Relaxed structures from a DFT study of S on Ru's site at the coherent twin boundary on (10-11) in Ru (P63/mmc)

They can include metastable forms and reference structures, such as a clean host or a free molecule. Learned potentials proposed many of the starting structures, and made any amorphous part.

A guest at one site (Ru251S), relaxed in r2SCAN:
252
Lattice="0 -9.7272 0 9.465 4.8636 0 0 0 37.0777" pbc="T T T"
Ru 0 -4.648 0.81
Ru 2.704 -4.648 0.81
Ru 5.408 -4.647 0.809
Ru 8.114 -4.647 0.811
Ru 1.352 0.218 0.812
Ru 4.055 0.216 0.811
Ru 6.761 0.216 0.809
Ru 0 -7.268 1.149
Ru 2.704 -7.268 1.149
Ru 1.352 -2.401 1.153
Ru 4.056 -2.403 1.153
Ru 6.763 -2.402 1.151
Ru 5.407 2.461 1.151
Ru 8.113 2.461 1.153
Ru 1.352 -5.773 2.858
Ru 4.053 -5.775 2.864
Ru 6.76 -5.771 2.858
Ru 0 -0.909 2.86
Ru 2.705 -0.909 2.86
Ru 5.41 -0.908 2.858
Ru 8.117 -0.912 2.864
Ru 1.352 -8.394 3.212
Ru 0 -3.53 3.203
Ru 2.704 -3.53 3.203
Ru 5.407 -3.529 3.202
Ru 8.114 -3.533 3.207
Ru 4.055 1.331 3.207
Ru 6.762 1.335 3.202
Ru 0.005 -6.91 4.93
Ru 2.7 -6.91 4.93
Ru 5.409 -6.913 4.923
Ru 1.352 -2.038 4.927
Ru 4.054 -2.041 4.922
Ru 6.76 -2.049 4.923
Ru 8.116 2.823 4.922
Ru 1.352 -4.656 5.248
Ru 6.761 -4.663 5.241
Ru 5.408 0.201 5.241
Ru 0.009 -9.516 5.261
Ru 4.044 -4.669 5.26
Ru 2.695 0.211 5.261
Ru 8.126 0.195 5.26
Ru 0.002 -3.169 6.942
Ru 2.703 -3.169 6.942
Ru 5.412 -3.176 6.944
Ru 8.106 -3.174 6.935
Ru 4.063 1.689 6.935
Ru 6.758 1.688 6.944
Ru 1.352 -8.002 7.077
Ru 5.415 -5.753 7.33
Ru 2.754 -5.731 7.301
Ru 1.352 -0.879 7.348
Ru 4.06 -0.899 7.32
Ru 6.754 -0.89 7.33
Ru 9.415 -0.868 7.301
Ru 8.109 3.965 7.32
Ru 0.02 -9.237 9.217
Ru 4.059 -6.95 9.217
S 1.352 -6.835 9.217
Ru 1.352 -4.326 9.217
Ru 4.071 -4.326 9.217
Ru 6.758 -4.33 9.217
Ru 2.713 -2.086 9.217
Ru 5.423 -2.073 9.217
Ru 8.11 -2.087 9.217
Ru 2.684 0.49 9.217
Ru 5.411 0.534 9.217
Ru 8.099 0.538 9.217
Ru 6.746 2.791 9.217
Ru 9.457 2.778 9.217
Ru 5.415 -5.753 11.104
Ru 2.754 -5.731 11.132
Ru 1.352 -0.879 11.086
Ru 4.06 -0.899 11.113
Ru 6.754 -0.89 11.104
Ru 9.415 -0.868 11.132
Ru 8.109 3.965 11.113
Ru 1.352 -8.002 11.357
Ru 0.002 -3.169 11.491
Ru 2.703 -3.169 11.491
Ru 5.412 -3.176 11.49
Ru 8.106 -3.174 11.498
Ru 4.063 1.689 11.498
Ru 6.758 1.688 11.49
Ru 0.009 -9.516 13.172
Ru 1.352 -4.656 13.186
Ru 4.044 -4.669 13.173
Ru 6.761 -4.663 13.192
Ru 2.695 0.211 13.172
Ru 5.408 0.201 13.192
Ru 8.126 0.195 13.173
Ru 0.005 -6.91 13.503
Ru 2.7 -6.91 13.503
Ru 5.409 -6.913 13.511
Ru 1.352 -2.038 13.507
Ru 4.054 -2.041 13.511
Ru 6.76 -2.049 13.511
Ru 8.116 2.823 13.511
Ru 1.352 -8.394 15.222
Ru 0 -3.53 15.23
Ru 2.704 -3.53 15.23
Ru 5.407 -3.529 15.232
Ru 8.114 -3.533 15.227
Ru 4.055 1.331 15.227
Ru 6.762 1.335 15.232
Ru 1.352 -5.773 15.575
Ru 4.053 -5.775 15.569
Ru 6.76 -5.771 15.576
Ru 0 -0.909 15.573
Ru 2.705 -0.909 15.573
Ru 5.41 -0.908 15.576
Ru 8.117 -0.912 15.569
Ru 0 -7.268 17.284
Ru 2.704 -7.268 17.284
Ru 1.352 -2.401 17.28
Ru 4.056 -2.403 17.281
Ru 6.763 -2.402 17.282
Ru 5.407 2.461 17.282
Ru 8.113 2.461 17.281
Ru 0 -4.648 17.624
Ru 2.704 -4.648 17.624
Ru 5.408 -4.647 17.624
Ru 8.114 -4.647 17.623
Ru 1.352 0.218 17.621
Ru 4.055 0.216 17.623
Ru 6.761 0.216 17.624
Ru 1.352 -6.138 19.338
Ru 4.057 -6.137 19.337
Ru 6.761 -6.138 19.339
Ru 0.001 -1.274 19.339
Ru 2.703 -1.274 19.339
Ru 5.409 -1.274 19.339
Ru 8.112 -1.274 19.337
Ru -0.001 -8.383 19.68
Ru 1.352 -3.52 19.677
Ru 4.056 -3.519 19.678
Ru 6.76 -3.518 19.679
Ru 2.705 1.344 19.68
Ru 5.409 1.345 19.679
Ru 8.113 1.345 19.678
Ru 0 -5.012 21.388
Ru 2.704 -5.012 21.388
Ru 5.408 -5.013 21.387
Ru 8.113 -5.013 21.387
Ru 1.352 -0.149 21.387
Ru 4.057 -0.15 21.387
Ru 6.761 -0.149 21.387
Ru 1.352 -7.255 21.734
Ru 4.056 -7.255 21.733
Ru 0 -2.392 21.734
Ru 2.704 -2.392 21.734
Ru 5.409 -2.392 21.734
Ru 8.113 -2.392 21.733
Ru 6.761 2.472 21.734
Ru 0 -8.741 23.457
Ru 1.352 -3.878 23.456
Ru 4.056 -3.878 23.456
Ru 6.761 -3.877 23.456
Ru 2.704 0.986 23.457
Ru 5.408 0.986 23.456
Ru 8.113 0.986 23.456
Ru 0 -6.124 23.777
Ru 2.704 -6.124 23.777
Ru 5.409 -6.124 23.777
Ru 1.352 -1.26 23.777
Ru 4.057 -1.26 23.776
Ru 6.761 -1.26 23.777
Ru 8.113 3.604 23.776
Ru 1.352 -7.614 25.477
Ru 4.056 -7.614 25.477
Ru 0 -2.75 25.477
Ru 2.704 -2.75 25.477
Ru 5.409 -2.75 25.477
Ru 8.113 -2.75 25.477
Ru 6.761 2.113 25.477
Ru 1.352 -5.036 25.868
Ru 4.056 -5.035 25.868
Ru 6.761 -5.036 25.868
Ru 0 -0.172 25.868
Ru 2.704 -0.172 25.868
Ru 5.409 -0.172 25.868
Ru 8.113 -0.172 25.868
Ru 1.352 -8.705 27.756
Ru 0 -6.465 27.756
Ru 2.704 -6.465 27.756
Ru 5.409 -6.464 27.756
Ru 0 -3.842 27.756
Ru 2.704 -3.842 27.756
Ru 5.409 -3.841 27.756
Ru 8.112 -3.841 27.756
Ru 1.352 -1.601 27.756
Ru 4.056 -1.601 27.756
Ru 6.761 -1.601 27.756
Ru 4.057 1.023 27.756
Ru 6.761 1.023 27.756
Ru 8.113 3.263 27.756
Ru 1.352 -5.036 29.644
Ru 4.056 -5.035 29.643
Ru 6.761 -5.036 29.643
Ru 0 -0.172 29.643
Ru 2.704 -0.172 29.643
Ru 5.409 -0.172 29.643
Ru 8.113 -0.172 29.643
Ru 1.352 -7.614 30.034
Ru 4.056 -7.614 30.034
Ru 0 -2.75 30.034
Ru 2.704 -2.75 30.034
Ru 5.409 -2.75 30.034
Ru 8.113 -2.75 30.034
Ru 6.761 2.113 30.034
Ru 0 -6.124 31.734
Ru 2.704 -6.124 31.734
Ru 5.409 -6.124 31.735
Ru 1.352 -1.26 31.734
Ru 4.057 -1.26 31.735
Ru 6.761 -1.26 31.735
Ru 8.113 3.604 31.735
Ru 0 -8.741 32.054
Ru 1.352 -3.878 32.056
Ru 4.056 -3.878 32.055
Ru 6.761 -3.877 32.055
Ru 2.704 0.986 32.054
Ru 5.408 0.986 32.055
Ru 8.113 0.986 32.055
Ru 1.352 -7.255 33.777
Ru 4.056 -7.255 33.778
Ru 0 -2.392 33.777
Ru 2.704 -2.392 33.777
Ru 5.409 -2.392 33.777
Ru 8.113 -2.392 33.778
Ru 6.761 2.472 33.777
Ru 0 -5.012 34.123
Ru 2.704 -5.012 34.123
Ru 5.408 -5.013 34.124
Ru 8.113 -5.013 34.124
Ru 1.352 -0.149 34.124
Ru 4.057 -0.15 34.124
Ru 6.761 -0.149 34.124
Ru -0.001 -8.383 35.831
Ru 1.352 -3.52 35.834
Ru 4.056 -3.519 35.833
Ru 6.76 -3.518 35.832
Ru 2.705 1.344 35.831
Ru 5.409 1.345 35.832
Ru 8.113 1.345 35.833
Ru 1.352 -6.138 36.173
Ru 4.057 -6.137 36.174
Ru 6.761 -6.138 36.172
Ru 0.001 -1.274 36.172
Ru 2.703 -1.274 36.172
Ru 5.409 -1.274 36.172
Ru 8.112 -1.274 36.174

A guest at one site (Ru251S), relaxed in r2SCAN:
252
Lattice="0 -9.7272 0 9.465 4.8636 0 0 0 37.0777" pbc="T T T"
Ru 0 -4.65 0.798
Ru 2.704 -4.649 0.8
Ru 5.409 -4.65 0.798
Ru 8.113 -4.649 0.795
Ru 1.352 0.214 0.795
Ru 4.057 0.214 0.795
Ru 6.76 0.214 0.795
Ru 0 -7.268 1.138
Ru 2.704 -7.265 1.14
Ru 1.352 -2.407 1.137
Ru 4.056 -2.407 1.137
Ru 6.761 -2.405 1.138
Ru 5.408 2.459 1.138
Ru 8.112 2.458 1.138
Ru 1.348 -5.777 2.844
Ru 4.06 -5.777 2.844
Ru 6.76 -5.775 2.845
Ru 0 -0.912 2.843
Ru 2.704 -0.906 2.843
Ru 5.409 -0.912 2.843
Ru 8.114 -0.911 2.845
Ru 1.352 -8.399 3.187
Ru 2.704 -3.525 3.197
Ru 5.41 -3.535 3.187
Ru 8.113 -3.53 3.191
Ru 4.057 1.328 3.187
Ru 6.76 1.333 3.191
Ru 9.463 1.329 3.187
Ru 0.004 -6.912 4.922
Ru 2.704 -6.906 4.91
Ru 5.405 -6.912 4.922
Ru 1.346 -2.049 4.906
Ru 4.062 -2.049 4.906
Ru 6.759 -2.047 4.91
Ru 8.114 2.816 4.91
Ru 1.355 -4.663 5.233
Ru 4.053 -4.663 5.233
Ru 6.764 -4.663 5.231
Ru 9.458 -4.662 5.221
Ru 2.704 0.194 5.231
Ru 5.416 0.202 5.221
Ru 8.11 0.201 5.231
Ru 1.34 -8.033 6.902
Ru 0.001 -3.174 6.931
Ru 2.704 -3.163 6.949
Ru 5.408 -3.174 6.931
Ru 8.116 -3.174 6.943
Ru 4.068 1.694 6.902
Ru 6.757 1.69 6.943
Ru 2.704 -5.755 7.32
Ru 5.41 -5.737 7.329
Ru 1.339 -0.934 7.275
Ru 4.069 -0.934 7.275
Ru 6.764 -0.887 7.322
Ru 9.463 -0.873 7.329
Ru 8.109 3.976 7.322
Ru 1.324 -6.918 9.217
Ru 4.085 -6.918 9.217
Ru 1.373 -4.278 9.217
Ru 4.036 -4.278 9.217
Ru 6.779 -4.313 9.217
Ru 9.405 -4.333 9.217
Ru 0.01 -2.069 9.217
Ru 5.398 -2.069 9.217
Ru 8.112 -2.066 9.217
Ru 2.704 -1.988 9.217
Ru 5.468 0.531 9.217
Ru 8.095 0.551 9.217
S 2.704 0.967 9.217
Ru 6.761 2.798 9.217
Ru 2.704 -5.755 11.114
Ru 5.41 -5.737 11.105
Ru 6.764 -0.887 11.111
Ru 9.463 -0.873 11.105
Ru 8.109 3.976 11.111
Ru 1.339 -0.934 11.159
Ru 4.069 -0.934 11.159
Ru 1.34 -8.033 11.531
Ru 0.001 -3.174 11.503
Ru 2.704 -3.163 11.485
Ru 5.408 -3.174 11.503
Ru 8.116 -3.174 11.491
Ru 4.068 1.694 11.531
Ru 6.757 1.69 11.491
Ru 1.355 -4.663 13.201
Ru 4.053 -4.663 13.201
Ru 6.764 -4.663 13.203
Ru 9.458 -4.662 13.212
Ru 2.704 0.194 13.202
Ru 5.416 0.202 13.212
Ru 8.11 0.201 13.203
Ru 0.004 -6.912 13.511
Ru 2.704 -6.906 13.524
Ru 5.405 -6.912 13.511
Ru 1.346 -2.049 13.528
Ru 4.062 -2.049 13.528
Ru 6.759 -2.047 13.524
Ru 8.114 2.816 13.524
Ru 1.352 -8.399 15.247
Ru 2.704 -3.525 15.237
Ru 5.41 -3.535 15.247
Ru 8.113 -3.53 15.243
Ru 4.057 1.328 15.247
Ru 6.76 1.333 15.243
Ru 9.463 1.329 15.247
Ru 1.348 -5.777 15.59
Ru 4.06 -5.777 15.59
Ru 6.76 -5.775 15.589
Ru 0 -0.912 15.591
Ru 2.704 -0.906 15.591
Ru 5.409 -0.912 15.591
Ru 8.114 -0.911 15.589
Ru 0 -7.268 17.295
Ru 2.704 -7.265 17.293
Ru 1.352 -2.407 17.297
Ru 4.056 -2.407 17.297
Ru 6.761 -2.405 17.296
Ru 5.408 2.459 17.295
Ru 8.112 2.458 17.296
Ru 0 -4.65 17.636
Ru 2.704 -4.649 17.633
Ru 5.409 -4.65 17.636
Ru 8.113 -4.649 17.638
Ru 1.352 0.214 17.638
Ru 4.057 0.214 17.638
Ru 6.76 0.214 17.638
Ru 1.352 -6.14 19.349
Ru 4.057 -6.14 19.349
Ru 6.761 -6.139 19.349
Ru 2.704 -1.275 19.349
Ru 8.113 -1.276 19.349
Ru 0 -1.277 19.35
Ru 5.408 -1.277 19.35
Ru -0.001 -8.384 19.689
Ru 1.352 -3.521 19.69
Ru 4.056 -3.521 19.69
Ru 6.76 -3.521 19.69
Ru 2.704 1.342 19.69
Ru 5.409 1.343 19.689
Ru 8.113 1.342 19.69
Ru 0 -5.016 21.396
Ru 2.704 -5.014 21.396
Ru 5.408 -5.016 21.396
Ru 8.113 -5.016 21.396
Ru 1.351 -0.152 21.396
Ru 4.057 -0.152 21.396
Ru 6.76 -0.152 21.396
Ru 1.353 -7.258 21.742
Ru 4.056 -7.258 21.742
Ru 0 -2.394 21.742
Ru 2.704 -2.394 21.742
Ru 5.409 -2.394 21.742
Ru 8.113 -2.394 21.742
Ru 6.761 2.469 21.742
Ru 0 -8.744 23.462
Ru 1.352 -3.88 23.461
Ru 4.057 -3.88 23.461
Ru 6.761 -3.88 23.462
Ru 2.704 0.984 23.462
Ru 5.408 0.983 23.462
Ru 8.113 0.984 23.462
Ru 0 -6.127 23.782
Ru 2.704 -6.126 23.782
Ru 5.409 -6.127 23.782
Ru 1.353 -1.263 23.783
Ru 4.056 -1.263 23.783
Ru 6.761 -1.263 23.782
Ru 8.113 3.601 23.782
Ru 1.352 -7.616 25.48
Ru 4.057 -7.616 25.48
Ru 0 -2.753 25.48
Ru 2.704 -2.752 25.481
Ru 5.408 -2.753 25.48
Ru 8.113 -2.753 25.48
Ru 6.761 2.111 25.48
Ru 1.352 -5.038 25.87
Ru 4.056 -5.038 25.87
Ru 6.761 -5.039 25.871
Ru 0 -0.175 25.87
Ru 2.704 -0.175 25.87
Ru 5.409 -0.175 25.87
Ru 8.113 -0.175 25.871
Ru 1.352 -8.708 27.756
Ru 0 -6.468 27.756
Ru 2.704 -6.468 27.756
Ru 5.408 -6.468 27.756
Ru 0 -3.844 27.756
Ru 2.704 -3.845 27.756
Ru 5.409 -3.844 27.756
Ru 8.113 -3.844 27.756
Ru 1.352 -1.604 27.756
Ru 4.056 -1.604 27.756
Ru 6.761 -1.604 27.756
Ru 4.056 1.019 27.756
Ru 6.76 1.019 27.756
Ru 8.112 3.259 27.756
Ru 1.352 -5.038 29.641
Ru 4.056 -5.038 29.641
Ru 6.761 -5.039 29.641
Ru 0 -0.175 29.641
Ru 2.704 -0.175 29.641
Ru 5.409 -0.175 29.641
Ru 8.113 -0.175 29.641
Ru 1.352 -7.616 30.031
Ru 4.057 -7.616 30.031
Ru 0 -2.753 30.031
Ru 2.704 -2.752 30.031
Ru 5.408 -2.753 30.031
Ru 8.113 -2.753 30.031
Ru 6.761 2.111 30.031
Ru 0 -6.127 31.729
Ru 2.704 -6.126 31.729
Ru 5.409 -6.127 31.729
Ru 1.353 -1.263 31.729
Ru 4.056 -1.263 31.729
Ru 6.761 -1.263 31.729
Ru 8.113 3.601 31.729
Ru 0 -8.744 32.05
Ru 1.352 -3.88 32.05
Ru 4.057 -3.88 32.05
Ru 6.761 -3.88 32.049
Ru 2.704 0.984 32.049
Ru 5.408 0.983 32.05
Ru 8.113 0.984 32.049
Ru 1.353 -7.258 33.769
Ru 4.056 -7.258 33.769
Ru 0 -2.394 33.769
Ru 2.704 -2.394 33.769
Ru 5.409 -2.394 33.769
Ru 8.113 -2.394 33.769
Ru 6.761 2.469 33.769
Ru 0 -5.016 34.115
Ru 2.704 -5.014 34.115
Ru 5.408 -5.016 34.115
Ru 8.113 -5.016 34.115
Ru 1.351 -0.152 34.115
Ru 4.057 -0.152 34.115
Ru 6.76 -0.152 34.115
Ru -0.001 -8.384 35.823
Ru 1.352 -3.521 35.821
Ru 4.056 -3.521 35.821
Ru 6.76 -3.521 35.821
Ru 2.704 1.342 35.821
Ru 5.409 1.343 35.823
Ru 8.113 1.342 35.821
Ru 1.352 -6.14 36.162
Ru 4.057 -6.14 36.162
Ru 6.761 -6.139 36.162
Ru 0 -1.277 36.161
Ru 2.704 -1.275 36.163
Ru 5.408 -1.277 36.161
Ru 8.113 -1.276 36.162

A guest at one site (Ru251S), relaxed in r2SCAN:
252
Lattice="0 -9.7272 0 9.465 4.8636 0 0 0 37.0777" pbc="T T T"
Ru 0.001 -4.658 0.804
Ru 2.704 -4.659 0.807
Ru 5.407 -4.658 0.804
Ru 8.112 -4.657 0.804
Ru 1.351 0.204 0.803
Ru 4.057 0.204 0.803
Ru 6.762 0.207 0.804
Ru 0 -7.276 1.144
Ru 2.704 -7.278 1.148
Ru 1.352 -2.416 1.144
Ru 4.057 -2.416 1.144
Ru 6.758 -2.411 1.145
Ru 5.409 2.451 1.144
Ru 8.116 2.453 1.145
Ru 1.349 -5.786 2.847
Ru 4.059 -5.786 2.847
Ru 6.76 -5.781 2.85
Ru 0.003 -0.914 2.858
Ru 2.704 -0.915 2.855
Ru 5.406 -0.914 2.858
Ru 8.113 -0.918 2.85
Ru 1.351 -8.407 3.201
Ru -0.001 -3.535 3.196
Ru 2.704 -3.53 3.201
Ru 5.409 -3.535 3.196
Ru 8.115 -3.54 3.198
Ru 4.058 1.32 3.201
Ru 6.759 1.323 3.198
Ru 2.704 -6.923 4.947
Ru 5.415 -6.929 4.931
Ru 1.355 -2.056 4.922
Ru 4.054 -2.056 4.922
Ru 6.765 -2.053 4.92
Ru 9.458 -2.066 4.931
Ru 8.109 2.811 4.92
Ru 1.304 -4.655 5.211
Ru 4.104 -4.655 5.211
Ru 6.761 -4.67 5.236
Ru 9.462 -4.679 5.237
Ru 2.704 0.198 5.25
Ru 5.411 0.185 5.237
Ru 8.113 0.194 5.236
Ru 1.335 -8.096 6.944
Ru 8.108 -3.177 6.943
Ru 4.073 1.631 6.944
Ru 6.766 1.687 6.943
S 2.704 -5.611 6.952
Ru 2.704 -3.23 6.995
Ru 5.425 -3.168 6.951
Ru 9.449 1.696 6.951
Ru 5.424 -5.747 7.337
Ru 1.354 -0.907 7.332
Ru 4.055 -0.907 7.332
Ru 6.788 -0.879 7.334
Ru 9.449 -0.883 7.337
Ru 8.086 3.985 7.334
Ru 0.012 -9.159 9.217
Ru 1.404 -6.899 9.182
Ru 4.005 -6.899 9.182
Ru 6.759 -4.311 9.233
Ru 2.704 -2.063 9.229
Ru 5.427 -2.05 9.217
Ru 8.114 -2.073 9.221
Ru 2.704 0.562 9.228
Ru 5.396 0.568 9.217
Ru 8.115 0.552 9.233
Ru 6.759 2.79 9.221
Ru 9.447 2.813 9.217
Ru 1.334 -4.261 9.339
Ru 4.075 -4.261 9.339
Ru 5.411 -5.757 11.109
Ru 2.704 -5.725 11.107
Ru 1.348 -0.878 11.107
Ru 4.06 -0.878 11.107
Ru 6.757 -0.886 11.116
Ru 9.463 -0.894 11.109
Ru 8.116 3.978 11.116
Ru 1.348 -8.021 11.461
Ru 0.005 -3.177 11.48
Ru 2.704 -3.153 11.508
Ru 5.404 -3.177 11.48
Ru 8.113 -3.168 11.494
Ru 4.06 1.706 11.461
Ru 6.76 1.696 11.494
Ru 0.001 -9.516 13.194
Ru 1.352 -4.655 13.203
Ru 4.057 -4.655 13.203
Ru 6.756 -4.653 13.193
Ru 2.704 0.227 13.178
Ru 5.408 0.211 13.194
Ru 8.118 0.21 13.193
Ru 0.001 -6.903 13.513
Ru 2.704 -6.898 13.511
Ru 5.407 -6.903 13.513
Ru 1.347 -2.031 13.522
Ru 4.061 -2.031 13.522
Ru 6.761 -2.033 13.519
Ru 8.113 2.83 13.519
Ru 1.353 -8.385 15.233
Ru 0.001 -3.523 15.236
Ru 2.704 -3.522 15.235
Ru 5.407 -3.523 15.236
Ru 8.112 -3.524 15.236
Ru 4.056 1.342 15.233
Ru 6.761 1.339 15.236
Ru 1.353 -5.768 15.584
Ru 4.056 -5.768 15.584
Ru 6.759 -5.766 15.582
Ru 0 -0.9 15.579
Ru 2.704 -0.901 15.575
Ru 5.408 -0.9 15.579
Ru 8.114 -0.903 15.582
Ru 0 -7.262 17.289
Ru 2.704 -7.26 17.29
Ru 1.352 -2.397 17.288
Ru 4.057 -2.397 17.288
Ru 6.761 -2.397 17.289
Ru 5.408 2.465 17.289
Ru 8.112 2.467 17.289
Ru 0 -4.642 17.63
Ru 2.704 -4.642 17.63
Ru 5.409 -4.642 17.63
Ru 8.112 -4.642 17.631
Ru 1.353 0.222 17.63
Ru 4.056 0.222 17.63
Ru 6.762 0.221 17.631
Ru 1.352 -6.134 19.343
Ru 4.057 -6.134 19.343
Ru 6.761 -6.134 19.344
Ru 0 -1.27 19.343
Ru 2.704 -1.269 19.343
Ru 5.409 -1.27 19.343
Ru 8.113 -1.27 19.344
Ru 0 -8.379 19.684
Ru 1.353 -3.514 19.684
Ru 4.056 -3.514 19.684
Ru 6.761 -3.515 19.685
Ru 2.704 1.348 19.684
Ru 5.409 1.348 19.684
Ru 8.113 1.349 19.685
Ru 0 -5.01 21.391
Ru 2.704 -5.01 21.392
Ru 5.408 -5.01 21.391
Ru 8.113 -5.011 21.391
Ru 1.352 -0.147 21.391
Ru 4.057 -0.147 21.391
Ru 6.761 -0.147 21.391
Ru 1.352 -7.253 21.739
Ru 4.056 -7.253 21.739
Ru 0 -2.389 21.738
Ru 2.704 -2.39 21.737
Ru 5.409 -2.389 21.738
Ru 8.113 -2.389 21.739
Ru 6.76 2.474 21.739
Ru 0 -8.74 23.459
Ru 1.352 -3.876 23.459
Ru 4.056 -3.876 23.459
Ru 6.761 -3.876 23.459
Ru 2.704 0.988 23.459
Ru 5.408 0.987 23.459
Ru 8.113 0.987 23.459
Ru 0 -6.123 23.779
Ru 2.704 -6.123 23.779
Ru 5.409 -6.123 23.779
Ru 1.352 -1.259 23.78
Ru 4.056 -1.259 23.78
Ru 6.761 -1.259 23.779
Ru 8.113 3.604 23.779
Ru 1.352 -7.614 25.479
Ru 4.056 -7.614 25.479
Ru 0 -2.751 25.479
Ru 2.704 -2.751 25.479
Ru 5.408 -2.751 25.479
Ru 8.113 -2.75 25.479
Ru 6.761 2.113 25.479
Ru 1.352 -5.036 25.869
Ru 4.056 -5.036 25.869
Ru 6.76 -5.036 25.869
Ru 0 -0.173 25.869
Ru 2.704 -0.173 25.869
Ru 5.409 -0.173 25.869
Ru 8.113 -0.173 25.869
Ru 1.352 -8.707 27.756
Ru 0 -6.467 27.755
Ru 2.704 -6.467 27.755
Ru 5.408 -6.467 27.755
Ru 0 -3.843 27.756
Ru 2.704 -3.843 27.756
Ru 5.409 -3.843 27.756
Ru 8.113 -3.843 27.756
Ru 1.352 -1.603 27.755
Ru 4.056 -1.603 27.755
Ru 6.761 -1.603 27.755
Ru 4.057 1.02 27.756
Ru 6.761 1.02 27.756
Ru 8.113 3.26 27.755
Ru 1.352 -5.039 29.642
Ru 4.056 -5.039 29.642
Ru 6.76 -5.039 29.642
Ru 0 -0.176 29.642
Ru 2.704 -0.176 29.641
Ru 5.409 -0.176 29.642
Ru 8.113 -0.176 29.642
Ru 1.352 -7.618 30.033
Ru 4.056 -7.618 30.033
Ru 0 -2.754 30.033
Ru 2.704 -2.755 30.033
Ru 5.408 -2.754 30.033
Ru 8.113 -2.754 30.033
Ru 6.761 2.11 30.033
Ru 0 -6.129 31.733
Ru 2.704 -6.129 31.732
Ru 5.409 -6.129 31.733
Ru 1.352 -1.265 31.732
Ru 4.057 -1.265 31.732
Ru 6.761 -1.266 31.732
Ru 8.113 3.598 31.732
Ru 0 -8.747 32.053
Ru 1.352 -3.882 32.052
Ru 4.056 -3.882 32.052
Ru 6.761 -3.883 32.053
Ru 2.704 0.981 32.052
Ru 5.409 0.981 32.053
Ru 8.113 0.981 32.053
Ru 1.352 -7.263 33.773
Ru 4.056 -7.263 33.773
Ru 0 -2.398 33.774
Ru 2.704 -2.399 33.774
Ru 5.409 -2.398 33.774
Ru 8.113 -2.398 33.774
Ru 6.76 2.465 33.774
Ru 0 -5.02 34.121
Ru 2.704 -5.019 34.12
Ru 5.409 -5.02 34.121
Ru 8.113 -5.02 34.119
Ru 1.352 -0.157 34.12
Ru 4.056 -0.157 34.12
Ru 6.76 -0.156 34.119
Ru 0 -8.389 35.829
Ru 1.352 -3.528 35.827
Ru 4.056 -3.528 35.827
Ru 6.762 -3.526 35.827
Ru 2.704 1.337 35.829
Ru 5.409 1.338 35.829
Ru 8.112 1.337 35.827
Ru 1.352 -6.147 36.168
Ru 4.056 -6.147 36.168
Ru 6.76 -6.145 36.168
Ru 0 -1.282 36.168
Ru 2.704 -1.283 36.168
Ru 5.408 -1.282 36.168
Ru 8.114 -1.282 36.168
